Relaxed structures from a DFT study of these cases:
- an O vacancy with added NH near the interface of amorphous HfO2 on amorphous InGa3Zn2O8
- an O vacancy near the interface of amorphous HfO2 on amorphous InGa3Zn2O8

They can include metastable forms and reference structures, such as a clean host or a free molecule. Learned potentials proposed many of the starting structures, and made any amorphous part.

A periodic cell (Ga30HHf40In10NO159Zn20, charge +2), relaxed in r2SCAN:
261
Lattice="11 0 0 0 11 0 0 0 25.96" pbc="T T T"
O 6.308 8.381 0.006
Ga 0.866 4.835 0.204
O 0.619 1.322 0.376
Ga 1.81 9.349 0.553
O 4.519 5.732 0.734
O 4.284 10.982 0.658
O 0.506 8.067 0.842
O 3.449 8.45 0.905
Zn 4.759 1.883 0.988
O 10.271 5.829 0.958
In 9.726 2.431 1.09
O 7.679 9.955 1.326
Zn 7.266 0.842 1.722
O 1.833 5.504 1.684
O 7.176 5.856 1.703
Zn 7.077 7.956 1.778
In 9.795 9.798 1.819
O 1.048 10.366 1.939
Ga 1.397 1.292 2.126
O 6.217 2.608 2.146
Zn 5.708 4.566 2.082
Ga 4.497 9.766 2.091
O 3.152 2.023 2.178
Ga 0.514 6.767 2.279
O 8.999 7.781 2.327
O 0.58 3.033 2.377
O 9.321 0.842 2.459
Ga 8.891 5.597 2.526
In 3.471 6.761 2.458
O 8.878 3.711 2.551
Zn 2.63 3.835 2.703
O 5.233 8.073 2.854
O 5.772 0.054 2.982
O 1.716 7.853 3.158
O 4.241 4.892 3.379
O 3.35 10.161 3.485
Zn 7.55 2.846 3.641
O 10.579 5.798 3.564
Zn 4.051 1.008 3.701
Ga 1.507 9.661 3.728
Ga 0.159 4.066 3.886
O 10.297 9.626 3.975
O 1.161 0.755 4.06
O 8.155 6.039 4.279
In 10.07 0.782 4.492
In 9.042 7.941 4.487
Ga 6.732 10.636 4.477
O 1.892 4.265 4.566
Ga 5.437 7.868 4.714
O 7.086 8.873 4.703
O 8.002 0.97 4.926
O 3.47 6.9 4.868
O 10.221 2.956 5.017
O 6.609 3.527 5.132
Ga 3.461 5.051 5.161
O 3.674 1.976 5.259
Ga 7.199 5.18 5.544
O 1.617 9.333 5.593
O 5.871 6.416 5.72
O 5.855 0.233 5.986
In 1.889 1.25 6.004
Ga 2.748 8.028 6.11
Zn 5.044 2.896 6.174
O 4.563 8.686 6.354
O 10.788 0.318 6.541
O 9.721 7.894 6.451
Zn 10.998 9.311 6.659
Ga 7.432 1.118 6.756
Ga 10.409 3.387 6.786
O 4.052 4.522 6.845
Ga 4.723 10.377 7.121
O 1.022 2.644 7.306
O 10.504 5.133 7.28
O 7.918 5.185 7.267
O 3.021 0.037 7.39
Zn 5.633 7.214 7.417
O 9.043 2.305 7.549
O 6.267 2.303 7.599
Ga 9.098 6.609 7.609
O 2.011 7.421 7.685
O 8.271 10.75 7.775
Ga 9.896 0.614 8.18
Zn 0.92 5.862 8.221
O 7.384 7.635 8.224
O 0.368 9.814 8.648
In 7.659 3.607 8.655
O 5.738 10.399 8.655
Ga 4.18 4.669 8.766
Ga 7.43 9.404 8.839
O 4.519 6.668 8.905
Ga 2.166 10.35 8.872
Zn 1.74 2.664 9.008
Zn 5.422 1.58 9.213
O 3.748 2.864 9.163
O 10.179 6.889 9.201
Ga 2.815 7.397 9.418
O 5.983 4.631 9.543
O 2.344 5.459 9.566
O 3.419 9.184 9.556
O 1.916 0.784 9.954
O 9.872 0.999 10.006
Ga 10.699 8.668 9.985
O 7.135 2.074 10.114
O 8.928 9.322 10.116
In 6.302 6.624 10.191
O 8.849 4.146 10.438
O 6.402 8.8 10.479
O 1.316 7.82 10.59
Ga 4.86 9.896 10.594
Ga 9.54 5.869 10.669
O 4.797 0.721 10.798
O 1.116 3.161 10.755
Ga 8.283 0.918 10.988
Zn 0.442 0.418 11.087
In 3.24 2.005 11.22
O 8.13 6.845 11.195
Ga 1.816 4.846 11.372
Zn 7.306 3.515 11.559
O 3.49 4.04 11.682
O 10.954 5.342 11.695
Ga 7.936 8.792 11.661
O 0.067 9.59 11.85
O 5.12 6.64 11.949
In 10.285 3.143 12.042
O 7.638 10.669 12.18
O 4.498 9.382 12.338
O 8.381 2.059 12.49
Ga 4.734 4.985 12.542
Ga 1.13 8.047 12.479
O 10.974 1.259 12.772
O 2.088 6.326 12.816
O 2.762 0.952 12.944
N 6.305 4.075 12.994
Zn 5.672 8.098 13.173
O 1.219 3.693 13.355
O 7.578 8.256 13.373
Zn 10.391 10.447 13.445
O 10.595 7.435 13.45
Zn 3.412 10.229 13.581
O 9.635 4.236 13.799
Hf 0.23 5.52 13.883
O 2.096 8.63 14.039
Hf 7.376 0.768 14.055
Hf 1.477 1.905 14.136
O 4.253 5.177 14.408
Zn 9.042 7.737 14.545
O 5.597 1.955 14.678
Hf 3.167 6.915 14.692
O 8.914 10.623 14.685
H 7.499 5.691 14.751
O 4.934 7.896 14.954
Hf 5.639 3.912 15.07
O 0.556 10.915 15.095
O 8.352 2.071 15.332
O 6.128 10.584 15.263
O 1.673 5.661 15.364
O 7.335 5.067 15.471
O 3.295 10.505 15.497
O 0.075 2.372 15.614
O 2.915 2.356 15.555
O 10.134 5.851 15.661
Hf 9.364 3.904 15.836
Hf 9.864 0.817 16.093
O 7.991 7.869 16.136
Hf 4.586 0.864 16.172
Hf 1.561 9.47 16.154
Hf 6.171 8.832 16.417
O 2.686 7.674 16.586
O 10.976 8.11 16.67
O 5.533 3.966 17.053
Hf 0.715 6.223 17.087
Hf 1.84 3.003 17.206
O 0.039 4.106 17.161
O 10.102 10.381 17.5
O 5.975 1.201 17.614
O 8.455 4.314 17.605
O 5.495 7.193 17.567
Hf 9.139 8.489 17.77
O 4.899 9.76 17.809
O 3.524 1.89 17.926
O 9.504 1.87 17.856
Hf 6.861 5.638 17.883
O 7.472 9.664 17.906
O 2.16 10.086 17.886
O 2.256 4.826 18.03
Hf 3.674 8.095 18.43
O 1.037 1.702 18.493
O 8.238 6.865 18.712
Hf 5.3 2.829 18.822
Hf 10.032 3.671 18.934
O 10.755 5.784 18.913
O 1.661 7.519 18.976
Hf 10.112 0.449 19.234
Hf 6.45 10.955 19.235
Hf 2.698 0.483 19.337
O 6.081 4.782 19.458
O 10.15 8.438 19.552
O 3.843 6.482 19.694
O 6.942 2.096 19.802
Hf 1.795 5.629 19.927
O 4.658 0.923 19.993
O 3.284 9.43 20.076
O 8.401 10.808 20.104
O 8.8 4.552 20.228
O 0.79 10.786 20.181
O 0.736 3.888 20.281
O 4.215 3.437 20.446
O 9.869 2.101 20.456
Hf 9.479 6.51 20.465
Hf 0.97 8.774 20.53
O 6.163 9.751 20.928
O 2.366 1.624 21.108
Hf 4.739 5.327 21.207
Hf 7.611 3.261 21.315
O 0.424 6.791 21.276
O 8.072 7.694 21.326
Hf 0.561 2.302 21.548
O 2.657 5.574 21.753
Hf 8.13 9.637 21.811
Hf 4.386 9.043 21.867
O 10.293 9.468 21.942
Hf 4.208 2.011 22.015
O 6.638 4.898 22.008
O 5.312 7.182 22.026
O 2.303 8.43 22.143
O 9.152 5.696 22.449
O 6.227 2.138 22.504
O 4.22 10.96 22.515
O 4.242 3.971 22.914
Hf 7.249 6.676 22.947
O 8.702 2.818 22.951
O 0.475 3.489 23.129
Hf 1.638 6.758 23.089
O 0.439 0.936 23.224
O 7.223 8.707 23.495
O 8.686 10.768 23.491
Hf 10.682 10.15 23.756
Hf 9.647 4.392 23.896
O 3.165 1.711 24.014
O 0.335 8.196 23.975
O 4.293 8.919 24.014
Hf 7.094 2.189 24.412
O 3.114 6.358 24.408
O 0.321 5.786 24.526
O 5.805 5.96 24.47
Hf 3.917 10.855 24.555
O 6.063 0.304 24.673
Hf 1.266 2.18 24.671
O 8.499 6.521 24.718
Hf 4.141 4.476 24.803
O 1.912 10.282 24.947
O 8.035 3.898 25.094
Hf 7.501 9.965 25.141
O 5.421 2.991 25.407
Hf 10.192 7.348 25.402
Hf 4.641 7.451 25.357
O 10.672 3.489 25.529
O 2.331 3.814 25.485
O 9.597 9.407 25.511
Zn 7.199 5.464 25.809
O 8.186 1.244 25.897

A periodic cell (Ga30HHf40In10NO159Zn20, charge +2), relaxed in r2SCAN:
261
Lattice="11 0 0 0 11 0 0 0 25.96" pbc="T T T"
O 6.294 8.387 0.009
Ga 0.856 4.842 0.197
O 0.598 1.32 0.376
Ga 1.8 9.347 0.548
O 4.509 5.732 0.733
O 4.279 10.981 0.662
O 0.494 8.069 0.843
O 3.438 8.448 0.906
Zn 4.747 1.886 0.974
O 10.258 5.833 0.963
In 9.713 2.426 1.081
O 7.665 9.957 1.329
Zn 7.25 0.842 1.716
O 1.82 5.504 1.683
O 7.169 5.852 1.695
Zn 7.072 7.951 1.767
In 9.785 9.8 1.814
O 1.04 10.364 1.939
Ga 1.387 1.288 2.119
O 6.209 2.603 2.14
Zn 5.698 4.561 2.065
Ga 4.489 9.761 2.087
O 3.142 2.017 2.172
Ga 0.505 6.768 2.278
O 8.99 7.786 2.319
O 0.573 3.027 2.381
In 3.463 6.755 2.448
O 9.313 0.84 2.461
Ga 8.888 5.594 2.51
O 8.88 3.708 2.551
Zn 2.608 3.83 2.689
O 5.229 8.067 2.845
O 5.765 0.051 2.984
O 1.708 7.849 3.161
O 4.23 4.874 3.364
O 3.346 10.153 3.486
Zn 7.542 2.847 3.625
O 10.572 5.798 3.567
Zn 4.044 1.005 3.69
Ga 1.502 9.659 3.723
Ga 0.144 4.062 3.883
O 10.291 9.618 3.978
O 1.157 0.748 4.062
O 8.147 6.039 4.261
In 10.068 0.775 4.488
In 9.038 7.933 4.479
Ga 6.729 10.628 4.472
O 1.878 4.254 4.568
Ga 5.438 7.859 4.696
O 7.084 8.866 4.705
O 8.006 0.949 4.935
O 3.471 6.881 4.852
O 10.212 2.949 5.02
O 6.605 3.519 5.119
Ga 3.456 5.029 5.139
O 3.677 1.961 5.259
Ga 7.199 5.171 5.522
O 1.609 9.321 5.588
O 5.879 6.413 5.71
O 5.859 0.216 5.99
In 1.891 1.243 6
Ga 2.743 8.014 6.082
Zn 5.051 2.881 6.165
O 4.552 8.676 6.329
O 10.795 0.302 6.546
O 9.703 7.881 6.458
Zn 10.993 9.292 6.651
Ga 7.443 1.087 6.758
Ga 10.402 3.356 6.791
O 4.052 4.515 6.824
Ga 4.716 10.361 7.11
O 7.949 5.158 7.231
O 1.026 2.639 7.309
O 10.517 5.105 7.302
O 3.015 0.02 7.388
Zn 5.615 7.217 7.39
O 6.282 2.28 7.589
O 9.048 2.267 7.557
Ga 9.122 6.569 7.598
O 2.004 7.401 7.66
O 8.28 10.716 7.788
Zn 0.999 5.791 8.144
Ga 9.91 0.576 8.189
O 7.367 7.579 8.269
In 7.659 3.597 8.633
O 5.736 10.308 8.634
Ga 4.19 4.665 8.738
O 0.345 9.791 8.656
Ga 7.424 9.371 8.818
O 4.5 6.682 8.876
Ga 2.15 10.342 8.869
Zn 1.748 2.649 9.009
O 3.748 2.872 9.142
Zn 5.413 1.603 9.195
O 10.134 6.88 9.224
Ga 2.797 7.391 9.401
O 5.994 4.658 9.479
O 2.361 5.445 9.55
O 3.391 9.172 9.566
O 1.901 0.774 9.949
O 9.872 0.948 10.021
Ga 10.7 8.653 10.019
O 7.099 2.146 10.148
In 6.278 6.646 10.133
O 8.909 9.251 10.145
O 8.96 4.042 10.347
O 6.432 8.797 10.501
Ga 9.658 5.732 10.6
O 1.308 7.787 10.585
Ga 4.845 9.881 10.584
O 4.777 0.698 10.724
O 1.204 3.139 10.79
Ga 8.294 1.05 10.987
Zn 0.456 0.409 11.117
In 3.26 2.001 11.205
O 8.087 6.416 11.262
Ga 1.893 4.851 11.376
Zn 7.409 3.608 11.575
O 3.56 4.037 11.675
O 0.023 5.286 11.7
Ga 7.882 9.113 11.688
O 0.062 9.581 11.836
O 5.172 6.627 11.913
In 10.406 3.112 12.114
H 7.989 6.861 12.17
O 7.559 10.837 12.199
O 4.567 9.362 12.335
O 8.484 2.132 12.498
Ga 4.793 4.984 12.544
Ga 1.159 8.04 12.475
O 0.095 1.244 12.833
O 2.126 6.319 12.802
O 2.922 0.954 12.96
N 6.381 4.105 13.029
O 7.71 8.025 13.124
Zn 5.721 8.049 13.169
O 1.287 3.675 13.416
O 10.621 7.403 13.391
Zn 10.431 10.413 13.476
Zn 3.527 10.209 13.617
O 9.714 4.236 13.822
Hf 0.289 5.517 13.891
O 2.148 8.643 14.008
Hf 7.435 0.917 14.115
Hf 1.657 1.896 14.168
O 4.298 5.281 14.37
Zn 9.068 7.587 14.572
O 5.751 2.094 14.725
Hf 3.201 6.97 14.699
O 8.928 10.725 14.679
O 4.965 7.992 14.932
O 0.527 10.766 15.058
Hf 5.668 4.065 15.159
O 6.15 10.67 15.257
O 8.515 2.185 15.351
O 1.686 5.729 15.371
O 3.125 2.519 15.519
O 3.292 10.63 15.502
O 7.271 5.13 15.644
O 10.083 5.998 15.618
O 0.514 2.112 15.837
Hf 9.099 4.171 15.812
Hf 9.961 0.864 16.116
Hf 4.607 1.003 16.14
O 8.003 8.049 16.063
Hf 1.59 9.477 16.174
Hf 6.172 8.909 16.436
O 2.758 7.729 16.587
O 0.013 8.137 16.705
O 10.949 4.128 17.016
O 5.379 3.986 17.123
Hf 0.687 6.226 17.093
Hf 1.854 3.01 17.188
O 5.507 7.216 17.547
O 10.089 10.408 17.509
O 5.957 1.228 17.626
O 8.419 4.284 17.724
Hf 9.14 8.524 17.749
O 3.495 1.866 17.902
O 9.536 1.852 17.887
Hf 6.827 5.63 17.879
O 7.469 9.69 17.939
O 4.916 9.754 17.891
O 2.12 10.16 17.895
O 2.176 4.856 18.016
Hf 3.7 8.09 18.449
O 1.047 1.852 18.626
O 8.241 6.872 18.653
Hf 5.269 2.837 18.858
Hf 10.068 3.662 18.896
O 10.747 5.778 18.893
O 1.668 7.528 18.971
Hf 6.411 10.957 19.246
Hf 10.066 0.445 19.273
Hf 2.663 0.526 19.349
O 6.086 4.76 19.496
O 10.145 8.452 19.542
O 3.853 6.465 19.681
O 6.92 2.091 19.817
Hf 1.788 5.642 19.935
O 4.624 0.948 20.009
O 3.253 9.431 20.087
O 8.363 10.818 20.131
O 8.843 4.547 20.244
O 0.767 10.801 20.186
O 0.712 3.943 20.342
O 4.152 3.454 20.45
Hf 9.472 6.515 20.445
O 9.839 2.112 20.472
Hf 0.971 8.787 20.516
O 6.136 9.755 20.942
O 2.348 1.621 21.159
Hf 4.74 5.327 21.215
Hf 7.624 3.269 21.292
O 0.415 6.807 21.261
O 8.052 7.691 21.308
Hf 0.544 2.323 21.542
O 2.66 5.609 21.759
Hf 8.107 9.634 21.814
Hf 4.363 9.051 21.872
O 10.265 9.478 21.939
Hf 4.193 2.019 22.025
O 6.641 4.899 22.019
O 5.298 7.188 22.026
O 2.279 8.449 22.156
O 6.217 2.151 22.504
O 9.152 5.716 22.451
O 4.207 10.966 22.524
O 4.233 3.981 22.917
Hf 7.243 6.676 22.941
O 8.692 2.827 22.953
O 0.464 3.494 23.143
Hf 1.622 6.772 23.088
O 0.416 0.944 23.231
O 7.216 8.703 23.502
O 8.662 10.775 23.495
Hf 10.658 10.16 23.748
Hf 9.638 4.396 23.894
O 3.158 1.72 24.032
O 0.311 8.205 23.975
O 4.281 8.924 24.017
Hf 7.087 2.194 24.399
O 3.095 6.365 24.416
O 0.31 5.796 24.531
O 5.791 5.965 24.469
Hf 3.906 10.861 24.558
O 6.051 0.311 24.675
Hf 1.252 2.181 24.669
O 8.488 6.518 24.719
Hf 4.125 4.479 24.805
O 1.905 10.288 24.951
O 8.031 3.894 25.101
Hf 7.486 9.971 25.141
Hf 4.63 7.454 25.349
O 5.414 3.002 25.407
Hf 10.176 7.356 25.402
O 10.662 3.496 25.534
O 2.32 3.817 25.491
O 9.581 9.413 25.515
Zn 7.183 5.458 25.8
O 8.174 1.242 25.898

A periodic cell (Ga30HHf40In10NO159Zn20, charge +2), relaxed in r2SCAN:
261
Lattice="11 0 0 0 11 0 0 0 25.96" pbc="T T T"
O 6.309 8.393 0.012
Ga 0.877 4.845 0.193
O 0.618 1.327 0.37
Ga 1.818 9.356 0.549
O 4.528 5.74 0.729
O 4.299 10.991 0.655
O 0.493 8.094 0.856
O 3.455 8.458 0.897
Zn 4.765 1.897 0.973
O 10.285 5.843 0.954
In 9.734 2.437 1.085
O 7.685 9.959 1.327
Zn 7.269 0.846 1.718
O 1.847 5.515 1.673
O 7.188 5.867 1.696
Zn 7.091 7.962 1.767
In 9.818 9.8 1.811
O 1.074 10.38 1.938
Ga 1.41 1.304 2.116
O 6.229 2.618 2.139
Zn 5.718 4.576 2.071
Ga 4.512 9.776 2.082
O 3.165 2.037 2.169
Ga 0.534 6.776 2.275
O 8.994 7.79 2.326
O 0.591 3.042 2.376
O 9.33 0.844 2.452
O 8.889 3.722 2.545
Ga 8.906 5.609 2.523
In 3.489 6.77 2.452
Zn 2.641 3.849 2.693
O 5.248 8.085 2.844
O 5.794 0.071 2.977
O 1.738 7.864 3.149
O 4.255 4.902 3.371
O 3.376 10.171 3.484
Zn 7.564 2.858 3.637
O 10.596 5.81 3.558
Zn 4.064 1.023 3.692
Ga 1.531 9.673 3.723
Ga 0.175 4.078 3.885
O 10.312 9.632 3.964
O 1.181 0.767 4.053
O 8.175 6.047 4.277
In 10.091 0.794 4.484
In 9.049 7.955 4.487
Ga 6.751 10.659 4.479
O 1.91 4.274 4.558
Ga 5.448 7.887 4.703
O 7.098 8.894 4.698
O 8.026 0.991 4.921
O 3.482 6.911 4.867
O 10.238 2.973 5.019
O 6.624 3.542 5.124
Ga 3.477 5.062 5.155
O 3.694 1.976 5.261
Ga 7.217 5.194 5.546
O 1.633 9.341 5.583
O 5.889 6.433 5.704
O 5.883 0.263 5.987
In 1.901 1.26 6.002
Ga 2.76 8.035 6.113
Zn 5.064 2.905 6.169
O 4.576 8.707 6.337
O 9.735 7.91 6.446
O 10.809 0.335 6.526
Zn 0.015 9.325 6.647
Ga 7.481 1.146 6.757
Ga 10.428 3.405 6.791
O 4.074 4.53 6.832
Ga 4.73 10.4 7.097
O 1.042 2.657 7.306
O 10.525 5.149 7.296
O 7.934 5.202 7.268
O 3.027 0.045 7.387
Zn 5.651 7.237 7.396
O 6.305 2.334 7.592
O 9.074 2.314 7.559
Ga 9.117 6.625 7.608
O 2.02 7.449 7.692
O 8.306 10.774 7.782
Ga 9.949 0.613 8.196
O 7.395 7.661 8.213
Zn 0.923 5.894 8.261
O 0.362 9.858 8.633
O 5.752 10.436 8.629
In 7.7 3.628 8.68
Ga 4.202 4.688 8.754
Ga 7.44 9.43 8.827
O 4.536 6.681 8.87
Ga 2.173 10.363 8.878
Zn 1.741 2.68 9.009
O 3.775 2.872 9.127
Zn 5.475 1.556 9.165
O 10.179 6.921 9.205
Ga 2.838 7.413 9.424
O 5.996 4.637 9.543
O 3.443 9.203 9.549
O 2.369 5.482 9.58
O 1.948 0.796 9.965
O 9.944 1.024 10.029
Ga 10.698 8.717 9.987
O 7.178 2.029 10.095
O 8.921 9.369 10.112
In 6.316 6.644 10.161
O 8.854 4.148 10.437
O 6.406 8.83 10.459
O 1.323 7.877 10.566
Ga 4.871 9.917 10.59
Ga 9.539 5.862 10.658
O 4.848 0.748 10.761
O 1.194 3.171 10.777
Ga 8.339 0.869 10.969
Zn 0.518 0.482 11.176
In 3.309 2.074 11.156
O 8.137 6.869 11.178
Ga 1.868 4.875 11.412
Zn 7.219 3.384 11.574
O 3.574 4.09 11.693
O 10.964 5.329 11.662
Ga 7.935 8.809 11.66
O 0.047 9.639 11.819
O 5.067 6.742 11.858
In 10.32 3.128 12.038
O 7.646 10.67 12.182
O 4.509 9.467 12.351
O 8.438 2.033 12.464
Ga 4.812 5.089 12.535
Ga 1.108 8.088 12.458
O 2.058 6.373 12.776
O 2.923 1.057 12.909
O 0.109 1.312 12.899
N 6.352 4.163 13.06
Zn 5.646 8.123 13.139
O 1.255 3.788 13.348
H 7.03 4.882 13.323
O 10.557 7.46 13.38
O 7.553 8.226 13.357
Zn 10.331 10.45 13.435
Zn 3.388 10.284 13.585
O 9.615 4.236 13.751
Hf 0.169 5.55 13.836
O 2.11 8.678 13.992
Hf 7.402 0.853 14.054
Hf 1.757 2.077 14.139
O 4.2 5.277 14.325
Zn 8.976 7.604 14.544
Hf 3.115 6.95 14.651
O 8.835 10.69 14.704
O 5.699 1.925 14.822
O 4.886 7.946 14.909
O 0.294 10.544 15.103
Hf 5.322 3.859 15.203
O 6.125 10.525 15.207
O 8.519 2.145 15.294
O 1.581 5.742 15.305
O 3.045 10.816 15.417
O 3.185 2.822 15.482
O 7.056 4.956 15.648
O 9.972 5.956 15.578
Hf 8.917 4.148 15.732
O 0.655 1.944 15.821
Hf 9.945 0.829 16.078
O 7.982 7.902 16.146
Hf 4.698 0.673 16.239
Hf 1.517 9.438 16.159
Hf 6.154 8.787 16.359
O 2.675 7.693 16.558
O 10.936 8.085 16.761
O 10.922 4.053 16.941
Hf 0.584 6.159 17.024
Hf 1.871 2.982 17.178
O 5.266 4.002 17.183
O 4.735 9.822 17.486
O 9.968 10.393 17.528
O 5.451 7.226 17.578
O 6.028 1.202 17.677
O 8.407 4.293 17.696
Hf 6.78 5.597 17.825
Hf 9.071 8.5 17.798
O 3.497 1.787 17.861
O 9.555 1.851 17.855
O 2.085 10.088 17.906
O 2.125 4.847 17.975
O 7.341 9.619 17.987
Hf 3.638 8.121 18.384
O 1.049 1.791 18.635
O 8.186 6.828 18.695
Hf 10.053 3.654 18.842
Hf 5.265 2.804 18.856
O 10.731 5.756 18.871
O 1.669 7.548 19.02
Hf 10.148 0.472 19.236
Hf 6.533 0.017 19.317
Hf 2.687 0.482 19.334
O 6.09 4.738 19.486
O 3.834 6.434 19.627
O 10.106 8.405 19.576
O 6.959 2.098 19.842
Hf 1.781 5.639 19.893
O 4.664 0.941 19.999
O 3.421 9.441 20.021
O 8.446 10.819 20.14
O 8.847 4.516 20.224
O 0.802 10.758 20.194
O 0.729 3.93 20.307
O 4.15 3.439 20.437
Hf 9.447 6.473 20.436
O 9.862 2.11 20.46
Hf 0.908 8.755 20.533
O 6.202 9.788 20.972
O 2.367 1.596 21.138
Hf 4.748 5.325 21.169
Hf 7.647 3.282 21.309
O 0.399 6.764 21.277
O 8.075 7.683 21.334
Hf 0.569 2.331 21.515
O 2.682 5.611 21.722
Hf 4.408 9.054 21.843
Hf 8.156 9.625 21.829
Hf 4.2 2.014 22.016
O 6.633 4.9 22.01
O 5.313 7.187 21.993
O 10.302 9.451 21.966
O 2.308 8.437 22.095
O 9.125 5.672 22.448
O 6.218 2.159 22.514
O 4.225 10.963 22.515
O 4.232 3.987 22.9
Hf 7.248 6.668 22.941
O 8.701 2.809 22.969
O 0.476 3.492 23.129
Hf 1.645 6.773 23.067
O 0.438 0.946 23.223
O 7.231 8.706 23.505
O 8.698 10.77 23.502
Hf 10.703 10.163 23.767
Hf 9.656 4.387 23.892
O 3.175 1.718 24.02
O 0.372 8.21 23.989
O 4.293 8.921 24.006
Hf 7.096 2.197 24.401
O 3.115 6.365 24.401
O 0.328 5.793 24.513
O 5.807 5.971 24.466
Hf 3.927 10.859 24.547
O 6.071 0.308 24.668
Hf 1.269 2.184 24.657
O 8.508 6.537 24.717
Hf 4.14 4.486 24.793
O 1.917 10.295 24.947
O 8.044 3.901 25.103
Hf 7.511 9.971 25.133
Hf 4.642 7.459 25.346
O 5.424 3.007 25.4
Hf 10.206 7.351 25.394
O 10.682 3.498 25.532
O 2.338 3.822 25.479
O 9.607 9.414 25.515
Zn 7.207 5.472 25.8
O 8.182 1.244 25.906
